Relaxed surfaces of NbLiGa2 (P4/mmm)

Miller indices refer to the conventional cell with roughly a = 4.0 Å, c = 3.8 Å. A slab's termination, or an adsorbate's site, needn't be the most stable one. Unless it was free, the lattice is the bulk crystal's, which may come from another functional.

A (100) slab (8 Ga, 4 Li and 4 Nb atoms), relaxed in r2SCAN with the first 8 atoms held:
16
Lattice="3.7669 0 0 0 3.9938 0 0 0 28.7584" pbc="T T F"
Nb 0 0 11.384
Ga 1.883 1.997 11.384
Ga 1.883 0 13.381
Li 0 1.997 13.381
Nb 0 0 15.378
Ga 1.883 1.997 15.378
Ga 1.883 0 17.375
Li 0 1.997 17.375
Ga 1.883 1.997 7.255
Nb 0 0 7.497
Ga 1.883 0 9.365
Li 0 1.997 9.411
Nb 0 0 19.336
Ga 1.883 1.997 19.491
Ga 1.883 0 21.306
Li 0 1.997 21.821

A (111) slab (14 Ga, 7 Li and 7 Nb atoms), relaxed in r2SCAN:
28
Lattice="5.49 0 0 2.5846 4.8435 0 0 0 28.3373" pbc="T T F"
Li 1.473 0.884 6.749
Ga 4.263 0.917 7.276
Ga 2.816 3.33 7.276
Nb 5.547 3.327 7.6
Nb 2.847 1.708 9.615
Ga 5.623 1.697 9.623
Ga 4.144 4.162 9.623
Li 6.961 4.176 9.703
Nb 0.312 0.187 11.921
Ga 3.054 0.198 11.9
Ga 1.613 2.601 11.9
Li 4.36 2.616 11.899
Li 1.774 1.064 14.169
Ga 4.519 1.064 14.169
Ga 3.066 3.486 14.169
Nb 5.811 3.486 14.169
Nb 3.235 1.94 16.416
Ga 5.983 1.93 16.437
Ga 4.519 4.37 16.437
Li 7.261 4.356 16.439
Li 4.661 2.796 18.634
Nb 0.7 0.42 18.723
Ga 3.414 0.431 18.714
Ga 1.987 2.81 18.714
Nb 6.075 3.644 20.737
Ga 4.774 1.211 21.062
Ga 3.315 3.642 21.062
Li 2.074 1.244 21.588

A (311) slab (18 Ga, 9 Li and 9 Nb atoms), relaxed in r2SCAN:
36
Lattice="5.49 0 0 -2.2637 9.1397 0 0 0 24.3595" pbc="T T F"
Li 1.746 7.197 7.04
Ga 0.307 2.518 7.35
Ga -0.923 6.884 7.457
Nb 3.059 2.588 7.586
Li 1.451 0.263 8.184
Ga 4.231 0.437 8.487
Ga 3.018 5.008 8.501
Nb 0.279 4.906 8.662
Ga 0.461 7.41 9.736
Ga 1.631 2.831 9.775
Nb 3.187 7.409 9.78
Li 4.388 2.829 9.866
Ga 0.166 0.721 10.907
Nb 2.89 0.719 10.965
Ga -1.001 5.301 10.996
Li 1.759 5.308 11.01
Nb 0.321 3.184 12.18
Ga 3.066 3.184 12.18
Li -0.811 7.754 12.18
Ga 1.934 7.754 12.18
Li 4.373 1.061 13.349
Ga 1.642 1.068 13.363
Nb 3.242 5.65 13.394
Ga 0.476 5.648 13.452
Li 1.743 3.54 14.493
Ga 4.501 3.538 14.585
Nb 0.681 8.1 14.58
Ga 3.407 8.099 14.624
Nb 0.363 1.463 15.698
Ga 3.113 1.361 15.859
Ga 1.901 5.932 15.873
Li -0.81 6.106 16.175
Nb 3.073 3.781 16.773
Ga -0.699 8.624 16.902
Ga 0.334 3.851 17.009
Li 2.122 8.312 17.32

A (211) slab (28 Ga, 14 Li and 14 Nb atoms), relaxed in r2SCAN:
56
Lattice="5.49 0 0 0.6417 13.5628 0 0 0 26.077" pbc="T T F"
Ga 0.388 2.215 7.411
Nb 3.112 2.26 7.644
Li 2.175 13.307 7.606
Li 1.745 6.892 7.861
Ga 4.973 13.511 8.145
Ga 4.565 6.513 8.231
Ga 3.441 11.21 8.866
Ga 3.038 4.481 8.963
Nb 0.301 4.372 9.099
Nb 0.689 11.289 9.173
Li 4.626 8.885 9.377
Ga 1.915 8.976 9.698
Ga 1.651 2.158 9.834
Li 4.421 2.129 9.926
Nb 3.178 6.635 10.606
Ga 0.453 6.658 10.572
Ga 0.805 13.458 10.62
Nb 3.511 13.457 10.594
Li 2.119 11.148 11.445
Ga 4.797 11.14 11.374
Li 1.767 4.371 11.484
Ga 4.499 4.369 11.462
Ga 3.368 8.868 12.122
Nb 0.607 8.869 12.189
Nb 0.335 2.088 12.276
Ga 3.081 2.072 12.265
Ga 1.934 6.575 13.039
Li 4.679 6.575 13.039
Ga 2.255 13.357 13.039
Li 5 13.357 13.039
Ga 0.787 11.078 13.812
Nb 3.533 11.062 13.801
Nb 3.261 4.282 13.888
Ga 0.5 4.283 13.955
Li 1.749 2.002 14.632
Li 2.101 8.78 14.593
Ga 4.859 8.782 14.615
Ga 4.561 2.01 14.703
Nb 0.69 6.515 15.471
Ga 3.415 6.493 15.505
Nb 0.998 13.257 15.483
Ga 3.705 13.255 15.457
Ga 2.217 10.992 16.243
Li 4.937 11.021 16.151
Ga 1.953 4.175 16.379
Li 4.732 4.266 16.7
Nb 3.179 1.861 16.904
Nb 3.567 8.778 16.978
Ga 0.83 8.669 17.114
Ga 0.427 1.941 17.211
Ga 4.793 6.638 17.846
Ga 5.027 13.203 17.932
Li 2.123 6.259 18.216
Nb 0.756 10.89 18.433
Li 2.335 13.406 18.471
Ga 3.48 10.936 18.666

A (100) slab (32 Ga, 16 Li and 16 Nb atoms), relaxed in r2SCAN:
64
Lattice="3.9938 0 0 0 15.0674 0 0 0 30.7553" pbc="T T F"
Li 1.997 11.304 6.964
Li 1.997 0.187 7.128
Ga 0 9.209 7.437
Ga 0 13.319 7.48
Ga 1.997 5.604 9.226
Ga 1.997 1.946 9.272
Ga 1.997 9.357 9.275
Nb 0 11.293 9.329
Ga 1.997 13.217 9.288
Nb 0 7.497 9.442
Nb 0 0.036 9.453
Nb 0 3.767 9.488
Ga 0 9.406 11.342
Li 1.997 11.289 11.334
Ga 0 13.181 11.343
Ga 0 1.893 11.378
Li 1.997 3.768 11.414
Ga 0 5.638 11.373
Li 1.997 7.531 11.396
Li 1.997 15.063 11.393
Nb 0 11.293 13.35
Ga 1.997 1.88 13.385
Nb 0 3.763 13.394
Ga 1.997 5.647 13.383
Nb 0 7.529 13.386
Ga 1.997 9.413 13.365
Ga 1.997 13.175 13.362
Nb 0 15.063 13.38
Ga 0 1.88 15.384
Li 1.997 3.762 15.397
Ga 0 5.642 15.388
Li 1.997 7.527 15.379
Ga 0 9.414 15.371
Li 1.997 11.296 15.358
Ga 0 13.176 15.368
Li 1.997 15.061 15.376
Ga 1.997 1.879 17.39
Nb 0 3.759 17.405
Ga 1.997 5.641 17.393
Nb 0 7.529 17.375
Ga 1.997 9.413 17.37
Nb 0 11.297 17.361
Ga 1.997 13.181 17.372
Nb 0 15.063 17.369
Li 1.997 11.301 19.342
Ga 0 1.873 19.414
Li 1.997 3.755 19.422
Ga 0 5.647 19.412
Li 1.997 7.53 19.362
Ga 0 9.426 19.378
Ga 0 13.171 19.382
Li 1.997 15.064 19.359
Nb 0 7.57 21.302
Nb 0 11.301 21.268
Nb 0 15.031 21.313
Nb 0 3.759 21.426
Ga 1.997 1.823 21.48
Ga 1.997 5.683 21.467
Ga 1.997 9.48 21.483
Ga 1.997 13.138 21.529
Ga 0 1.675 23.318
Ga 0 5.785 23.275
Li 1.997 7.721 23.627
Li 1.997 3.771 23.791
